Relaxed crystal structures

Lu2MgHfTe6 (P-31m), relaxed in r2SCAN+rVV10:
{"group": "P-31m", "cell": {"a": 7.212, "c": 13.652}, "sites": [["Mg", "2c", "1/3", "2/3", 0], ["Lu", "4h", "1/3", "2/3", 0.2604], ["Hf", "2e", 0, 0, 0.2614], ["Te", "6k", 0.3253, 0, 0.1237], ["Te", "6k", 0.6808, 0, 0.3797]]}

Mg3Sc6Hf2Te16 (P-3m1), relaxed in r2SCAN+rVV10:
{"group": "P-3m1", "cell": {"a": 8.224, "c": 13.526}, "sites": [["Mg", "3e", 0.5, 0, 0], ["Hf", "2c", 0, 0, 0.2619], ["Sc", "6i", 0.494, 0.506, 0.2625], ["Te", "6i", 0.1646, 0.8354, 0.1264], ["Te", "2d", "1/3", "2/3", 0.873], ["Te", "6i", 0.8352, 0.1648, 0.3761], ["Te", "2d", "1/3", "2/3", 0.3851]]}

Mg3Sc6Hf2Te16 (C2/m), relaxed in r2SCAN+rVV10:
{"group": "C2/m", "cell": {"a": 14.224, "b": 8.194, "c": 13.6, "beta": 89.79}, "sites": [["Mg", "4e", 0.25, 0.25, 0], ["Mg", "2d", 0, 0.5, 0.5], ["Hf", "4i", -0.0081, 0, 0.254], ["Sc", "4i", 0.4963, 0, 0.2451], ["Sc", "8j", 0.2575, 0.255, 0.2582], ["Te", "4i", 0.1679, 0, 0.1331], ["Te", "8j", 0.919, 0.2447, 0.1222], ["Te", "4i", 0.6681, 0, 0.1251], ["Te", "4i", 0.8382, 0, 0.3833], ["Te", "8j", 0.0831, 0.2487, 0.3702], ["Te", "4i", 0.3344, 0, 0.3787]]}

Mg3Sc6Hf2Te16 (R3m), relaxed in r2SCAN+rVV10:
{"group": "R3m", "cell": {"a": 8.458, "c": 41.354}, "sites": [["Hf", "3a", 0, 0, 0], ["Hf", "3a", 0, 0, 0.4924], ["Sc", "9b", 0.1608, 0.8392, 0.0749], ["Sc", "9b", 0.1619, 0.8381, 0.5799], ["Mg", "3a", 0, 0, 0.1813], ["Mg", "3a", 0, 0, 0.3078], ["Mg", "3a", 0, 0, 0.8093], ["Te", "3a", 0, 0, 0.1157], ["Te", "3a", 0, 0, 0.3735], ["Te", "3a", 0, 0, 0.6188], ["Te", "3a", 0, 0, 0.8751], ["Te", "9b", 0.8351, 0.1649, 0.0353], ["Te", "9b", 0.8444, 0.1556, 0.5362], ["Te", "9b", 0.1555, 0.8445, 0.9531], ["Te", "9b", 0.1575, 0.8425, 0.4508]]}
